Relaxed structures from a DFT study of Ni at the Σ5 (310)[001] symmetric tilt grain boundary in fcc Rh

They can include metastable forms and reference structures, such as a clean host or a free molecule. Learned potentials proposed many of the starting structures, and made any amorphous part.

A slab (NiRh151, net moment 6.8 μB), relaxed in r2SCAN with the first 24 atoms held:
152
Lattice="7.6012 6.0093 0 -7.6012 6.0093 0 0 0 35.29" pbc="T T F"
Rh -1.902 2.07 15.888
Rh 1.899 2.069 15.888
Rh -1.902 8.079 15.888
Rh 1.899 8.079 15.888
Rh -3.802 3.863 16.633
Rh -0.002 3.863 16.633
Rh 3.799 3.863 16.633
Rh -0.002 9.872 16.633
Rh -5.702 5.768 17.058
Rh -1.902 5.768 17.058
Rh 1.899 5.768 17.058
Rh 5.699 5.768 17.058
Rh -1.902 2.848 18.229
Rh 1.899 2.848 18.229
Rh -1.902 8.857 18.229
Rh 1.899 8.857 18.229
Rh -0.002 0.94 18.611
Rh -3.802 6.949 18.611
Rh -0.002 6.949 18.611
Rh 3.799 6.949 18.611
Rh -5.702 5.164 19.42
Rh -1.902 5.164 19.42
Rh 1.899 5.164 19.42
Rh 5.699 5.164 19.42
Rh -1.906 3.291 6.494
Rh 1.895 3.291 6.494
Rh -1.905 9.3 6.494
Rh 1.895 9.3 6.494
Rh -3.805 5.056 7.042
Rh -0.005 5.056 7.042
Rh 3.796 5.056 7.042
Rh -0.005 11.066 7.042
Rh -5.705 6.87 7.573
Rh -1.904 6.87 7.573
Rh 1.896 6.87 7.573
Rh 5.697 6.87 7.573
Rh -0.006 2.651 8.119
Rh -3.806 8.661 8.119
Rh -0.005 8.661 8.119
Rh 3.795 8.661 8.119
Rh -1.906 4.493 8.758
Rh 1.895 4.493 8.758
Rh -1.906 10.503 8.758
Rh 1.895 10.502 8.758
Rh -0.004 0.302 9.365
Rh -3.804 6.311 9.365
Rh -0.004 6.311 9.365
Rh 3.797 6.311 9.365
Rh -1.904 2.077 9.946
Rh 1.897 2.077 9.946
Rh -1.904 8.086 9.946
Rh 1.897 8.086 9.946
Rh -3.804 3.882 10.555
Rh -0.004 3.882 10.555
Rh 3.797 3.882 10.555
Rh -0.004 9.891 10.555
Rh -5.704 5.674 11.141
Rh -1.903 5.674 11.141
Rh 1.897 5.674 11.141
Rh 5.698 5.674 11.141
Rh -0.003 1.472 11.761
Rh -3.804 7.481 11.761
Rh -0.003 7.481 11.761
Rh 3.797 7.481 11.761
Rh -1.903 3.264 12.361
Rh 1.898 3.264 12.361
Rh -1.903 9.273 12.361
Rh 1.898 9.273 12.361
Rh -3.803 5.068 12.95
Rh -0.003 5.068 12.95
Rh 3.798 5.068 12.95
Rh -0.003 11.077 12.95
Rh -5.704 6.868 13.543
Rh -1.904 6.868 13.543
Rh 1.897 6.868 13.543
Rh 5.698 6.868 13.543
Rh -0.003 2.662 14.161
Rh -3.804 8.671 14.161
Rh -0.003 8.671 14.161
Rh 3.798 8.671 14.161
Rh -1.902 4.473 14.779
Rh 1.899 4.473 14.779
Rh -1.902 10.483 14.779
Rh 1.899 10.483 14.779
Rh -0.001 0.261 15.372
Rh -3.802 6.271 15.371
Rh -0.001 6.271 15.372
Rh 3.799 6.271 15.371
Rh -3.801 3.354 19.918
Rh -0.002 3.355 19.918
Rh 3.8 3.356 19.917
Rh -0.001 9.365 19.917
Rh -1.902 1.559 20.5
Rh 1.899 1.559 20.496
Rh -1.902 7.568 20.497
Rh 1.898 7.568 20.496
Rh -3.804 5.757 21.127
Rh -0.003 5.757 21.127
Rh 3.797 5.759 21.126
Rh -0.002 11.768 21.126
Rh -1.904 3.952 21.749
Rh 1.898 3.952 21.747
Rh -1.904 9.962 21.748
Rh 1.896 9.961 21.748
Rh 0.001 2.154 22.336
Rh -3.804 8.16 22.333
Rh -0.002 8.161 22.333
Rh 3.794 8.162 22.336
Rh -5.705 6.358 22.926
Rh -1.903 6.36 22.925
Rh 1.899 6.358 22.926
Rh 5.698 6.366 22.916
Rh -3.803 4.566 23.528
Rh -0.004 4.566 23.527
Rh 3.799 4.565 23.527
Rh -0.005 10.574 23.528
Rh -1.904 2.761 24.148
Rh 1.893 2.757 24.141
Rh -1.904 8.766 24.146
Rh 1.901 8.766 24.141
Rh -0.006 0.962 24.731
Rh -3.805 6.977 24.729
Rh -0.003 6.977 24.73
Rh 3.798 6.971 24.731
Rh -5.704 5.171 25.34
Rh -1.904 5.177 25.342
Rh 1.896 5.171 25.339
Rh 5.697 5.163 25.332
Rh -3.804 3.393 25.926
Rh -0.006 3.393 25.926
Rh 3.798 3.393 25.924
Rh -0.007 9.402 25.925
Rh -1.906 1.57 26.529
Rh 1.892 1.573 26.525
Rh -1.905 7.61 26.533
Rh 1.898 7.582 26.526
Rh -3.807 5.75 27.165
Rh -0.005 5.75 27.166
Rh 3.814 5.72 27.165
Rh -0.025 11.729 27.167
Ni -1.906 9.973 27.643
Rh -1.905 3.947 27.713
Rh 1.898 3.951 27.708
Rh 1.894 9.96 27.708
Rh -0.006 2.125 28.246
Rh 3.796 8.134 28.246
Rh -3.803 8.16 28.24
Rh -0.007 8.16 28.241
Rh 5.695 6.333 28.792
Rh -5.711 6.383 28.798
Rh -1.905 6.388 28.783
Rh 1.901 6.383 28.798
